Relaxed structures: amorphous SiO2/HfO2 with an oxide layer of 75% Ba and 25% Pr

Each slab has the added oxide between SiO2 below and HfO2 above. Learned potentials melted, quenched and relaxed it. DFT then relaxed only its middle, for up to 12 steps.

A slab (Ba6Hf24O105Pr2Si24), relaxed in r2SCAN:
161
Lattice="10.5 0 0 0 10.5 0 0 0 29" pbc="T T F"
O 7.79 6.24 5.031
O 10.41 6.859 5.021
O 4.939 6.402 5.083
O 6.233 4.165 5.256
O 9.533 4.225 5.361
O 2.525 7.428 5.406
O 0.733 9.463 5.392
O 2.498 0.951 5.571
Si 6.339 5.727 5.586
Si 9.263 5.832 5.614
O 10.414 1.648 5.678
O 7.831 2.153 5.653
Si 0.988 7.881 5.742
O 5.089 1.95 5.815
Si 1.001 0.464 6.019
Si 6.422 2.822 6.124
Si 9.294 2.764 6.087
Si 3.802 6.824 6.198
Si 3.625 1.691 6.483
O 2.949 3.075 6.969
O 3.467 5.588 7.231
O 6.349 5.993 7.193
O 9.305 6.053 7.238
O 4.55 7.909 7.163
O 0.857 7.606 7.344
O 0.977 0.293 7.625
O 1.061 4.887 7.581
O 3.947 0.714 7.716
O 9.174 3.035 7.711
O 6.599 3.22 7.711
O 7.126 8.416 7.668
Si 2.572 4.368 7.844
Si 5.906 7.375 7.898
Si 0.24 6.236 7.974
O 9.079 9.995 8.356
O 6.504 0.295 8.461
Si 7.905 3.385 8.688
Si 7.565 9.588 8.687
Si 0.08 10.422 8.891
Si 4.946 0.484 8.957
O 2.825 4.136 9.367
O 8.255 4.784 9.38
O 10.348 6.373 9.549
O 5.62 7.155 9.513
O 4.644 9.531 9.643
O 0.763 9.264 9.797
O 10.486 1.239 9.854
O 7.735 2.394 9.969
O 4.736 1.558 10.149
O 7.238 9.081 10.232
Si 9.261 5.527 10.422
Si 5.676 8.538 10.378
Ba 3.816 5.208 11.196
O 8.114 6.319 11.3
O 10.07 4.559 11.434
Si 1.077 9.006 11.383
Si 0.061 1.376 11.452
Si 7.696 2.353 11.588
O 2.67 8.782 11.666
Si 4.874 1.618 11.796
O 5.272 8.453 11.93
O 6.494 1.381 12.065
O 9.052 1.554 12.078
O 0.975 2.521 12.113
O 0.276 7.832 12.051
O 0.606 10.465 12.078
O 7.549 3.82 12.252
O 4.383 2.962 12.45
O 4.139 0.316 12.47
Si 7.4 5.456 12.557
Si 3.938 9.224 12.594
Si 0.552 4.052 12.664
Ba 8.543 8.694 12.774
O 1.837 4.971 12.854
O 5.868 5.74 12.869
O 8.327 5.948 13.767
O 10.312 3.77 14.092
O 3.782 8.664 14.078
Ba 1.581 7.02 14.393
O 0.077 9.147 14.738
Ba 0.473 1.222 14.786
Ba 4.911 4.112 14.78
O 7.816 8.44 15.167
Pr 8.622 4.667 15.55
Pr 5.588 8.12 15.591
O 7.082 2.884 15.736
O 5.777 0.012 15.777
O 3.423 5.984 16.084
O 9.097 0.548 16.248
Hf 9.406 8.712 16.205
O 6.525 5.852 16.333
O 9.924 6.662 16.567
Hf 7.022 1.184 16.697
Ba 3.425 0.275 17.3
O 0.984 1.682 17.611
O 4.769 8.717 17.631
O 0.72 9.413 17.722
O 4.728 4.067 17.806
O 1.33 4.34 17.837
Hf 3.127 5.438 17.917
O 8.44 9.417 17.917
O 8.49 4.689 18.071
O 5.556 1.565 18.179
Hf 6.364 5.395 18.212
Hf 9.938 0.569 18.261
Hf 10.397 5.755 18.337
O 8.176 1.709 18.398
O 1.735 6.815 18.546
O 4.613 6.347 18.972
O 6.958 7.076 19.119
O 3.057 1.716 19.419
Hf 1.423 2.879 19.369
Hf 1.2 8.507 19.449
Hf 4.711 2.827 19.457
O 9.933 7.236 19.548
Hf 4.986 8.257 19.477
Hf 8.557 3.215 19.569
Hf 8.266 8.466 19.599
O 10.186 1.914 19.825
O 6.591 3.998 19.886
O 3.058 4.236 19.922
O 3.107 9.187 19.867
O 10.217 4.426 19.982
O 10.057 9.743 20.023
O 6.544 9.501 20.064
O 1.348 3.098 21.651
O 4.846 3.096 21.651
O 8.347 3.097 21.652
O 1.345 8.347 21.652
O 4.847 8.347 21.654
O 8.347 8.347 21.654
O 1.348 0.372 21.847
O 4.849 0.372 21.847
O 1.35 5.623 21.844
O 4.846 5.622 21.848
O 8.346 0.371 21.852
O 8.348 5.62 21.851
Hf 3.098 4.508 22.136
Hf 6.596 4.509 22.136
Hf 10.098 4.508 22.135
Hf 3.097 9.759 22.136
Hf 6.597 9.758 22.141
Hf 10.097 9.758 22.139
Hf 1.348 1.845 23.234
Hf 4.848 1.843 23.235
Hf 8.347 1.843 23.236
Hf 1.349 7.092 23.235
Hf 4.847 7.093 23.237
Hf 8.348 7.093 23.237
O 3.097 3.136 23.608
O 6.593 3.135 23.607
O 10.098 3.135 23.605
O 3.093 8.386 23.606
O 6.597 8.385 23.612
O 10.097 8.383 23.609
O 3.099 0.696 23.661
O 6.596 0.696 23.666
O 10.098 0.696 23.662
O 3.098 5.945 23.663
O 6.596 5.946 23.661
O 10.1 5.943 23.66

A slab (Ba6Hf24O105Pr2Si24), relaxed in r2SCAN:
161
Lattice="10.5 0 0 0 10.5 0 0 0 30" pbc="T T F"
O 7.074 5.351 5.384
O 8.519 3.264 5.455
O 4.987 6.878 5.544
O 9.658 9.838 5.575
O 0.181 1.954 5.723
O 0.359 4.674 5.736
O 10.15 7.222 5.747
O 5.812 2.971 5.822
O 2.232 6.563 5.814
O 7.643 7.976 5.825
O 3.707 4.437 5.859
Si 6.57 6.749 6.034
Si 9.993 3.36 6.146
Si 7.146 3.866 6.052
Si 3.713 6.039 6.207
Si 0.732 6.16 6.315
Si 9.18 8.419 6.251
Si 0.029 0.477 6.375
O 3.584 1.677 6.467
Si 4.358 3.107 6.556
O 1.559 10.446 6.583
Si 2.772 0.63 7.426
O 6.54 6.491 7.623
O 7.267 3.893 7.677
O 9.779 0.637 7.819
O 9.819 3.483 7.758
O 3.912 6.239 7.811
O 0.684 6.24 7.945
O 9.44 8.628 7.87
O 3.672 9.899 8.027
O 4.418 3.445 8.126
Si 8.556 4.02 8.632
Si 5.299 6.483 8.634
O 2.139 1.494 8.654
Si 9.726 9.904 8.896
O 8.817 5.601 8.955
Si 10.273 6.222 9.236
O 5.183 7.945 9.288
Si 3.915 9.032 9.413
Si 4.46 3.838 9.667
O 5.338 5.261 9.739
O 8.418 9.846 9.821
O 2.584 8.384 9.883
O 0.494 10.338 9.875
Si 1.338 1.306 10.04
O 8.414 3.256 10.061
O 3.039 3.749 10.441
O 4.579 10.14 10.431
O 0.272 2.443 10.463
O 5.131 2.683 10.616
O 0.249 6.526 10.649
O 2.455 1.321 11.228
Si 9.346 2.591 11.292
Si 8.268 10.115 11.427
Si 3.704 2.431 11.528
O 8.958 1.051 11.701
Si 5.153 10.265 11.911
O 6.762 10.285 11.921
Ba 1.299 8.694 11.961
O 8.973 8.84 12.119
Ba 5.883 5.719 12.499
O 3.361 6.791 12.458
O 4.586 1.171 12.551
O 9.382 3.402 12.661
O 3.654 3.373 12.86
Ba 1.414 5.037 12.869
O 4.796 9.015 12.859
O 10.346 7.03 13.493
Si 9.002 7.879 13.546
Si 3.836 7.838 13.577
O 7.602 7.139 13.775
O 2.616 8.641 14.242
Hf 4.869 2.512 14.315
O 6.158 3.958 14.374
O 9.075 9.142 14.595
O 4.792 7.122 14.652
O 6.343 1.322 14.887
Pr 8.249 2.594 15.057
Ba 6.303 9.326 15.295
O 3.323 2.666 15.587
O 2.519 5.316 15.566
O 9.557 0.805 15.908
Si 9.579 9.669 16.063
Ba 6.364 5.896 16.304
Pr 2.416 7.619 16.353
O 0.539 9.093 16.434
Si 2.934 4.04 16.452
O 4.321 8.971 16.824
Ba 1.613 0.894 17.039
O 8.085 3.891 16.962
O 8.368 9.102 17.03
O 1.632 3.587 17.347
O 4.337 4.259 17.297
O 3.189 7.384 18.563
O 6.414 7.968 18.718
O 9.936 5.407 18.843
Hf 4.539 8.94 18.785
O 6.27 0.027 18.853
O 6.404 5.367 18.86
O 3.071 10.362 18.851
O 9.738 10.459 18.863
Hf 8.17 4.167 18.951
Hf 7.98 9.406 18.999
Hf 0.956 3.996 19.242
Hf 4.797 4.055 19.298
O 2.843 4.798 19.405
O 6.678 2.905 19.552
O 9.574 2.897 19.632
O 1.403 2.085 19.714
O 4.314 2.303 20.135
O 8.364 7.865 20.314
Hf 10.04 1.063 20.407
Hf 2.884 6.598 20.41
Hf 6.438 6.714 20.421
O 1.135 7.573 20.401
Hf 2.855 0.878 20.494
Hf 6.16 1.196 20.466
Hf 9.967 6.589 20.546
O 4.635 7.721 20.596
O 8.059 0.241 20.844
O 4.82 5.219 20.947
O 8.111 5.284 20.886
O 0.945 5.051 21.011
O 4.651 10.403 21.005
O 1.109 10.455 21.058
O 2.872 1.155 22.616
O 6.377 1.152 22.616
O 9.874 1.155 22.619
O 2.871 6.406 22.618
O 6.376 6.402 22.613
O 9.877 6.403 22.613
O 2.875 3.876 22.813
O 6.375 3.875 22.806
O 9.876 3.875 22.815
O 2.874 9.128 22.815
O 6.376 9.124 22.809
O 9.874 9.126 22.81
Hf 1.125 4.992 23.102
Hf 4.625 4.99 23.098
Hf 8.126 4.989 23.096
Hf 1.123 10.242 23.102
Hf 4.625 10.24 23.099
Hf 8.125 10.242 23.1
Hf 2.875 2.404 24.202
Hf 6.375 2.404 24.199
Hf 9.874 2.404 24.206
Hf 2.874 7.654 24.203
Hf 6.375 7.652 24.199
Hf 9.874 7.653 24.2
O 1.124 1.109 24.577
O 4.624 1.107 24.571
O 8.125 1.109 24.576
O 4.626 3.549 24.624
O 1.125 3.552 24.629
O 8.121 3.552 24.626
O 1.122 6.359 24.576
O 4.627 6.357 24.572
O 8.126 6.358 24.569
O 1.122 8.802 24.627
O 4.625 8.799 24.626
O 8.123 8.8 24.627

A slab (Ba6Hf24O105Pr2Si24), relaxed in r2SCAN:
161
Lattice="10.5 0 0 0 10.5 0 0 0 30" pbc="T T F"
O 1.726 0.815 5.476
O 8.563 4.352 5.529
O 8.873 7.211 5.609
O 9.904 9.843 5.597
O 4.494 1.259 5.674
O 7.326 1.817 5.799
O 9.898 2.016 5.834
O 2.766 3.223 5.857
Si 0.227 0.651 6.138
O 5.592 3.574 6.081
O 6.58 5.995 6.138
Si 2.967 1.622 6.168
Si 8.563 2.838 6.215
Si 8.208 5.837 6.185
Si 5.797 2.002 6.342
O 1.761 5.754 6.361
Si 9.53 8.482 6.424
Si 2.728 4.519 6.81
Si 5.654 4.928 6.946
O 0.451 7.987 6.978
O 4.114 5.325 7.072
Si 1.43 6.865 7.512
O 8.553 8.902 7.638
O 0.432 0.506 7.753
O 2.876 1.287 7.762
O 8.455 3.114 7.829
O 8.64 5.703 7.756
O 5.712 1.647 7.913
O 2.737 7.598 8.143
O 2.188 3.916 8.226
O 6.353 4.644 8.392
Si 7.969 4.474 8.603
Si 1.719 0.686 8.737
O 0.811 6.047 8.764
Si 8.082 9.222 9.135
O 6.681 10.021 9.055
O 2.119 9.752 9.324
Si 5.98 0.939 9.355
Si 1.44 4.713 9.428
Si 2.777 8.327 9.588
O 7.907 7.798 9.899
O 0.16 3.937 9.964
O 4.333 8.443 10.021
O 9.13 10.135 9.972
O 1.467 1.519 10.124
O 8.182 4.633 10.162
O 6.826 2.017 10.264
O 4.82 0.458 10.403
O 2.518 5.047 10.584
O 2.001 7.594 10.802
Si 9.511 4.196 11.063
Si 4.923 9.462 11.125
Ba 5.577 4.845 11.308
O 9.092 2.675 11.458
Si 7.546 7.852 11.502
O 6.443 9.071 11.515
Si 9.23 10.159 11.587
Si 7.654 2.052 11.675
Si 2.487 6.293 11.707
Si 1.308 1.347 11.778
O 0.139 0.185 12.065
O 8.014 0.572 12.208
O 4 6.427 12.193
O 8.862 8.675 12.181
O 9.693 5.152 12.273
O 7.088 6.581 12.251
O 2.582 0.638 12.442
O 1.037 2.696 12.568
O 4.298 9.394 12.599
O 6.804 2.858 12.786
O 1.56 6.02 12.966
Si 3.161 10.129 13.588
Pr 0.258 4.196 14.093
Ba 0.054 7.859 14.16
O 2.219 8.97 14.154
Ba 6.484 10.087 14.22
Si 7.043 3.324 14.416
O 3.993 0.35 14.744
O 8.402 4.169 14.716
Ba 3.758 6.537 14.72
O 5.825 4.32 14.779
O 7.168 1.912 15.218
O 1.49 5.652 15.555
O 8.333 8.961 16.092
O 5.731 7.18 16.319
Pr 7.058 5.255 16.651
O 6.116 10.387 16.657
O 9.44 0.864 16.817
O 10.382 3.916 16.793
O 0.075 7.643 16.795
Ba 3.719 0.458 17.343
Hf 7.417 1.345 17.252
Hf 0.639 5.809 17.282
Hf 6.709 8.562 17.321
O 6.521 3.178 17.552
Hf 9.734 9.286 17.644
Hf 0.142 2.226 17.819
O 2.233 2.499 18.011
O 8.039 7.151 18.041
O 0.899 0.016 18.252
O 2.061 6.273 18.561
O 8.005 9.951 18.608
O 8.667 2.425 18.72
O 5.952 1.178 18.979
O 6.496 5.343 19.032
O 5.48 8.916 19.001
O 9.947 5.784 19.355
O 0.449 3.179 19.622
Hf 6.342 3.171 19.595
O 10.383 8.425 19.564
O 4.447 3.568 19.813
Hf 2.509 2.996 19.929
Hf 8.063 6.345 19.865
Ba 4.432 6.533 20.032
Hf 6.7 10.064 20.129
Hf 1.026 6.617 20.255
Hf 0.98 10.022 20.265
O 10.048 0.777 20.647
Hf 9.334 2.578 20.618
O 2.376 1.123 20.692
O 7.912 4.36 20.778
O 2.18 4.886 20.808
O 7.479 8.107 20.76
O 2.197 8.232 20.783
O 7.495 1.422 20.863
O 0.878 2.922 22.425
O 6.128 2.922 22.431
O 0.876 6.424 22.427
O 6.126 6.425 22.432
O 0.876 9.922 22.426
O 6.125 9.923 22.432
O 3.407 2.923 22.625
O 8.655 2.924 22.629
O 3.405 6.423 22.625
O 8.653 6.426 22.629
O 3.404 9.924 22.626
O 8.653 9.924 22.629
Hf 2.293 1.174 22.909
Hf 7.542 1.174 22.917
Hf 2.294 4.671 22.91
Hf 7.544 4.674 22.915
Hf 2.292 8.173 22.91
Hf 7.54 8.175 22.919
Hf 4.879 2.922 24.015
Hf 10.131 2.923 24.013
Hf 4.877 6.422 24.016
Hf 10.129 6.424 24.013
Hf 4.876 9.923 24.016
Hf 10.129 9.923 24.013
O 0.924 1.174 24.381
O 3.731 1.174 24.439
O 6.173 1.173 24.388
O 8.984 1.174 24.442
O 0.925 4.671 24.381
O 3.733 4.673 24.44
O 6.173 4.673 24.386
O 8.985 4.676 24.441
O 0.924 8.174 24.384
O 3.731 8.173 24.438
O 6.172 8.173 24.391
O 8.984 8.175 24.442

A slab (Ba6Hf24O105Pr2Si24), relaxed in r2SCAN:
161
Lattice="10.5 0 0 0 10.5 0 0 0 30" pbc="T T F"
O 9.453 1.031 5.483
O 2.692 1.472 5.495
O 0.976 9.902 5.475
O 3.265 4.152 5.717
O 4.354 6.725 5.741
O 9.105 8.671 5.681
O 3.424 9.337 5.668
O 8.498 3.562 5.864
Si 9.963 10.041 5.994
O 0.69 3.065 6.113
Si 2.359 10.477 6.09
Si 2.338 2.895 6.245
O 5.934 4.643 6.153
O 8.193 6.123 6.208
Si 9.647 2.476 6.278
Si 4.397 5.188 6.356
Si 4.208 8.184 6.488
Si 7.524 4.675 6.593
Si 8.807 7.499 6.814
O 5.645 8.907 6.766
O 9.979 10.101 7.616
O 2.252 0.192 7.722
O 10.143 7.243 7.678
O 9.347 2.107 7.841
O 2.799 2.696 7.802
O 3.351 7.867 7.841
O 3.961 5.355 7.924
O 7.769 8.031 7.921
O 7.481 0.161 7.968
Si 6.704 9.219 7.951
O 7.533 4.379 8.179
Si 9.003 0.622 8.398
Si 2.952 1.328 8.666
Si 3.072 6.487 8.676
O 1.5 6.109 8.81
O 4.458 0.77 8.93
Si 0.16 6.953 9.164
O 5.927 9.115 9.37
Si 7.536 3.707 9.655
O 9.364 0.545 9.945
O 7.047 2.123 9.885
O 0.46 8.307 10.024
Si 4.841 10.125 9.973
O 2.258 1.533 10.101
O 9.608 6.157 10.098
O 9.057 3.628 10.249
O 3.503 6.81 10.248
O 3.466 9.425 10.381
O 6.396 4.512 10.474
O 3.982 3.442 10.741
O 1.3 3.714 11.055
Si 2.595 2.697 11.21
O 5.478 0.378 11.275
Si 6.667 1.478 11.335
Si 3.417 8.062 11.295
Si 10.221 3.562 11.396
Si 9.476 0.683 11.535
Si 5.292 4.002 11.566
Si 0.471 8.506 11.645
Si 9.176 6.173 11.698
O 10.367 9.953 12.049
O 7.923 0.741 12.078
O 10.094 2.079 12.073
O 7.708 6.378 12.109
O 1.999 8.284 12.112
O 6.11 2.676 12.279
O 9.845 4.793 12.391
O 10.159 7.316 12.382
O 4.483 8.33 12.436
O 2.824 2.079 12.664
O 4.876 4.912 12.769
Pr 3.737 10.482 13.427
Ba 5.987 6.89 13.876
Ba 3.485 3.898 14.717
O 5.347 0.452 14.841
O 10.157 8.836 14.796
Ba 7.27 2.289 14.873
Pr 10.289 6.416 15.026
O 2.142 10.244 15.068
O 7.872 6.642 15.582
O 4.207 6.288 15.711
Si 0.906 9.383 15.678
O 9.156 4.096 15.816
O 1.606 5.193 15.845
O 1.563 7.942 16.151
O 6.364 3.994 16.396
Ba 8.219 8.984 16.615
O 3.859 2.726 16.939
Hf 7.979 5.171 16.937
Hf 2.767 6.51 16.922
O 0.173 10.243 16.888
Ba 4.068 0.117 17.245
O 9.647 6.685 17.348
Ba 0.512 3.413 17.59
Hf 5.151 3.543 18.061
O 3.74 8.059 18.235
O 3.978 5.352 18.388
O 6.259 1.846 18.466
O 1.773 1.347 18.576
O 6.542 5.374 18.605
O 1.481 5.649 18.599
O 6.601 8.351 18.578
O 8.927 4.452 18.767
O 1.308 8.682 18.849
Hf 0.262 0.018 18.93
Hf 5.211 6.92 19.038
Hf 0.047 7.105 19.089
O 9.293 9.01 19.102
O 9.238 1.33 19.186
O 3.947 3.264 19.857
Hf 7.479 1.619 20.01
O 3.773 10.406 20.013
Hf 2.675 5.108 20.186
Hf 7.814 5.159 20.219
Hf 7.736 8.525 20.231
Hf 2.782 8.657 20.222
Hf 2.753 1.678 20.283
O 9.029 6.809 20.363
O 3.895 6.892 20.553
O 1.503 3.44 20.682
O 6.864 3.413 20.715
O 6.532 6.857 20.726
O 6.884 10.343 20.682
O 1.354 6.862 20.761
O 1.262 10.43 20.751
O 2.581 1.637 22.367
O 7.832 1.637 22.369
O 2.581 5.131 22.365
O 7.83 5.133 22.37
O 2.579 8.636 22.362
O 7.829 8.635 22.367
O 0.053 1.64 22.563
O 5.303 1.632 22.556
O 0.051 5.135 22.561
O 5.303 5.129 22.561
O 0.052 8.636 22.563
O 5.301 8.631 22.559
Hf 6.421 3.381 22.85
Hf 1.166 6.885 22.846
Hf 1.167 10.387 22.849
Hf 6.418 10.383 22.849
Hf 1.171 3.388 22.851
Hf 6.417 6.881 22.85
Hf 3.83 8.63 23.948
Hf 3.835 1.631 23.95
Hf 9.084 1.637 23.954
Hf 3.832 5.129 23.951
Hf 9.083 5.134 23.954
Hf 9.08 8.634 23.953
O 2.54 3.385 24.326
O 7.789 3.385 24.326
O 2.536 6.886 24.318
O 7.785 6.888 24.325
O 2.537 10.382 24.322
O 7.787 10.385 24.325
O 4.982 3.378 24.375
O 10.232 3.388 24.379
O 4.977 6.879 24.374
O 10.228 6.884 24.375
O 4.979 10.381 24.372
O 10.229 10.387 24.374

A slab (Ba6Hf24O105Pr2Si24), relaxed in r2SCAN:
161
Lattice="10.5 0 0 0 10.5 0 0 0 30" pbc="T T F"
O 9.097 1.572 5.491
O 8.231 4.339 5.58
O 7.171 6.848 5.581
O 8.261 9.441 5.637
O 0.413 10.182 5.88
Si 9.341 0.075 6.142
O 3.192 10.084 6.232
Si 8.939 3.014 6.283
O 5.529 4.785 6.252
Si 7.1 5.345 6.262
Si 7.196 8.347 6.269
O 5.653 8.899 6.287
O 5.599 0.946 6.465
O 2.897 3.779 6.704
O 10.487 3.394 6.794
Si 4.717 10.113 6.852
Si 1.708 10.411 6.864
O 1.726 1.472 7.303
O 7.702 2.66 7.307
Si 4.393 4.19 7.31
Si 1.526 3.075 7.368
Si 6.295 1.896 7.604
O 9.164 0.213 7.76
O 7.541 5.536 7.821
O 7.702 8.119 7.799
O 5.116 2.912 8.006
O 1.435 9.415 8.12
O 4.138 5.215 8.543
O 4.487 10.1 8.461
O 0.464 6.728 8.651
O 3.089 7.55 8.659
O 6.744 0.899 8.795
Si 7.386 6.855 8.765
O 1.603 3.578 8.901
Si 1.53 7.99 8.957
Si 8.28 0.438 9.08
O 9.421 4.338 9.27
Si 4.264 6.632 9.293
O 5.848 6.997 9.264
O 9.041 1.734 9.743
Si 9.977 5.841 9.652
Si 3.913 0.289 9.894
O 3.527 1.937 9.858
O 8.574 6.693 9.871
O 8.441 9.687 10.088
Si 2.457 3.108 10.2
Si 8.606 3.224 10.197
O 2.452 10.292 10.342
O 7.048 3.356 10.388
O 1.229 8.173 10.542
O 3.949 6.667 10.892
O 3.413 4.171 10.969
O 0.353 5.474 11.004
O 4.958 0.202 11.098
O 1.287 2.84 11.302
Si 1.528 9.506 11.45
O 9.281 3.493 11.711
Si 8.957 9.72 11.65
O 0.048 10.197 11.697
Pr 5.425 2.522 11.769
Si 0.298 4.054 11.805
Si 4.099 5.371 11.874
O 5.607 4.958 12.136
O 7.989 0.383 12.285
O 8.735 8.398 12.513
O 2.333 9.455 12.821
Ba 4.878 8.673 12.954
O 0.674 4.255 13.335
O 3.392 5.801 13.266
Ba 7.702 4.901 13.627
O 6.653 2.054 13.687
O 3.809 3.247 13.656
Si 7.591 0.738 13.832
Ba 1.601 1.354 14.125
Si 3.639 4.634 14.482
O 0.441 6.74 14.47
O 6.809 10.017 14.615
O 8.957 0.939 14.652
Si 0.698 5.18 14.697
Pr 9.215 8.278 14.775
O 2.191 4.866 15.321
O 4.862 5.085 15.414
O 4.568 8.608 15.434
O 9.959 4.626 15.528
O 7.185 7.108 15.506
O 0.3 9.666 15.751
O 7.387 4.104 15.902
O 3.131 2.194 16.143
Ba 2.263 7.832 16.145
Ba 5.626 2.204 16.216
O 0.375 2.013 16.351
Hf 6.211 8.837 16.417
Hf 9.543 0.583 16.596
Hf 6.424 5.585 16.898
O 8.385 9.275 16.999
Hf 9.065 3.876 17.166
O 8.283 2.018 17.468
Hf 1.924 2.417 17.554
O 5.467 10.274 17.721
O 6.023 7.405 17.943
O 8.09 5.332 18.037
O 5.326 4.305 18.062
O 0.396 3.917 18.188
O 0.626 7.585 18.362
O 2.352 0.642 18.503
O 3.304 8.007 18.54
O 10.096 0.153 18.574
Hf 9.551 8.693 18.707
Hf 3.889 9.754 19.008
O 2.756 3.244 19.221
Ba 7.256 0.96 19.776
Hf 4.483 4.155 19.812
O 8.006 8.354 19.802
O 2.717 5.625 20.03
Hf 6.264 7.553 19.988
Hf 1.049 0.383 20.096
Hf 1.121 4.247 20.055
Hf 1.779 7.428 20.052
O 5.304 9.25 20.405
O 0.324 2.276 20.5
O 5.211 2.44 20.473
O 5.406 5.837 20.536
O 0.207 5.953 20.531
O 0.005 9.172 20.518
O 2.509 9.448 20.461
O 1.338 0.566 22.175
O 6.59 0.573 22.182
O 1.34 4.069 22.176
O 6.59 4.063 22.182
O 1.34 7.567 22.18
O 6.589 7.567 22.181
O 4.062 0.569 22.371
O 9.311 0.567 22.37
O 4.062 4.067 22.374
O 9.313 4.069 22.373
O 4.063 7.567 22.375
O 9.311 7.568 22.374
Hf 5.18 2.318 22.667
Hf 10.427 2.318 22.657
Hf 5.177 5.816 22.664
Hf 10.428 5.819 22.663
Hf 5.177 9.319 22.662
Hf 10.427 9.318 22.661
Hf 2.591 0.566 23.76
Hf 7.843 0.567 23.765
Hf 2.59 4.065 23.763
Hf 7.843 4.066 23.766
Hf 2.592 7.566 23.764
Hf 7.842 7.567 23.765
O 1.297 2.318 24.13
O 6.548 2.321 24.144
O 1.297 5.818 24.137
O 6.548 5.819 24.137
O 1.297 9.322 24.135
O 6.547 9.321 24.135
O 3.738 2.315 24.189
O 8.991 2.316 24.186
O 3.738 5.816 24.189
O 8.989 5.817 24.188
O 3.738 9.317 24.186
O 8.989 9.318 24.189

A slab (Ba6Hf24O105Pr2Si24), relaxed in r2SCAN:
161
Lattice="10.5 0 0 0 10.5 0 0 0 30" pbc="T T F"
O 8.393 4.509 5.286
O 8.244 7.063 5.276
O 7.973 9.884 5.36
O 0.347 5.81 5.497
O 7.394 2.097 5.628
O 5.726 4.216 5.761
O 3.001 4.612 5.79
Si 9.213 5.822 5.812
O 9.852 1.128 5.964
Si 8.248 0.815 6.136
Si 7.237 3.66 6.064
Si 8.273 8.459 6.117
O 0.649 3.451 6.207
Si 1.443 4.853 6.3
O 4.195 2.248 6.397
Si 4.308 3.884 6.484
O 9.821 8.393 6.554
Si 0.405 1.994 6.844
O 1.873 1.411 7.095
O 9.158 5.789 7.439
O 1.326 9.439 7.364
Si 3.43 1.327 7.484
O 7.431 8.527 7.532
O 3.8 10.243 7.589
O 7.784 0.582 7.69
O 7.485 3.846 7.677
O 1.698 5.361 7.831
Si 0.031 8.687 7.956
O 4.382 4.26 8.088
O 10.147 2.132 8.239
O 3.086 7.684 8.151
Si 2.68 9.255 8.212
Si 8.338 4.94 8.535
Si 7.905 9.722 8.571
Si 1.965 6.646 8.77
O 0.535 7.417 8.827
O 9.495 9.501 8.901
O 3.798 1.893 8.956
Si 4.777 3.211 9.287
O 6.172 2.379 9.517
O 9.417 4.242 9.508
O 7.223 5.588 9.562
Si 9.979 2.718 9.759
O 2.409 9.572 9.825
O 7.082 9.715 9.915
O 2.33 6.056 10.192
O 8.679 1.833 10.336
O 4.928 4.334 10.502
Si 7.194 2.26 10.78
O 0.65 2.597 10.793
Si 6.403 5.012 10.878
O 4.665 10.024 10.953
Si 3.205 9.408 11.261
Si 6.22 10.043 11.264
O 7.204 3.716 11.52
Si 2.069 6.754 11.638
O 6.691 1.028 11.743
O 3.349 7.851 11.722
Ba 9.613 9.294 11.67
O 0.724 7.555 11.789
O 6.25 6.216 11.943
O 6.694 8.912 12.279
O 2.548 10.246 12.495
O 2.22 5.643 12.776
Si 6.93 7.394 12.949
Ba 1.587 3.043 13.092
O 8.504 7.317 13.11
O 0.391 9.661 13.81
Si 1.985 9.798 14.009
Pr 3.986 6.195 14.24
O 3.744 3.765 14.279
O 6.049 7.339 14.268
Ba 0.172 6.873 14.549
O 2.674 8.401 14.555
O 2.382 0.335 15.209
O 0.088 2.381 15.504
Si 4.679 3.468 15.538
O 5.062 1.893 15.57
O 5.846 4.571 15.629
O 2.041 5.561 15.695
Ba 9.527 0.016 15.754
O 7.225 0.72 16.334
Ba 8.101 3.378 16.353
O 4.88 9.805 16.423
O 9.19 5.775 16.544
O 4.119 7.074 16.52
Si 5.649 0.727 16.59
Hf 3.044 8.931 16.612
O 0.944 8.92 16.737
Ba 6.699 7.254 16.781
Pr 1.813 1.995 16.869
O 3.792 3.682 16.978
Hf 2.873 5.699 17.412
O 0.016 0.818 18.108
O 5.265 1.29 18.097
O 2.615 10.416 18.148
O 1.192 4.772 18.299
Hf 9.881 5.719 18.371
O 2.568 7.657 18.409
O 7.204 9.123 18.718
Hf 0.734 9.351 18.735
O 10.046 7.707 18.83
O 9.101 3.657 18.87
Hf 4.67 3.185 18.962
O 6.376 4.058 19.139
O 7.971 6.236 19.053
O 3.538 4.975 19.271
O 2.68 2.471 19.362
Hf 9.533 1.706 19.609
O 7.643 1.496 19.702
Hf 6.386 0.035 19.936
Hf 3.151 0.525 20.068
Hf 8.247 8.021 20.062
Hf 3.599 7.34 20.234
O 4.506 9.524 20.184
O 9.659 9.922 20.152
Hf 1.723 4.313 20.267
Hf 7.783 4.674 20.372
O 4.985 1.89 20.471
O 10.238 5.381 20.51
O 5.251 6.462 20.531
O 1.709 9.72 20.525
O 0.535 2.487 20.687
O 2.07 6.246 21.02
O 7.05 9.134 21.296
O 7.514 6.434 21.572
O 9.532 7.811 21.755
O 8.79 3.597 21.88
O 3.816 4.178 22.08
O 3.833 0.799 22.239
O 6.447 0.797 22.189
O 9.154 0.901 22.217
O 6.344 4.244 22.198
O 3.883 7.648 22.204
Hf 10.241 9.708 22.154
O 1.062 4.271 22.422
Hf 0.392 6.267 22.405
Hf 5.324 2.525 22.575
Hf 5.429 6.058 22.605
O 1.134 0.612 22.747
Hf 10.491 2.469 22.682
Hf 5.23 9.738 22.918
O 1.155 8.216 22.953
Hf 8.005 7.48 23.277
O 6.029 8.007 23.407
Hf 7.916 4.172 23.601
O 9.308 5.904 23.613
Hf 2.61 4.274 23.725
O 8.744 9.379 23.716
Hf 7.784 0.858 23.753
Hf 2.709 0.994 23.886
Hf 2.85 7.621 23.862
O 3.957 2.595 24.116
O 6.677 2.611 24.083
O 6.878 5.846 24.103
O 4.035 5.886 24.124
O 9.152 2.528 24.235
O 1.58 6.03 24.166
O 1.479 2.604 24.288
O 3.411 9.576 24.311
O 6.167 10.415 24.493
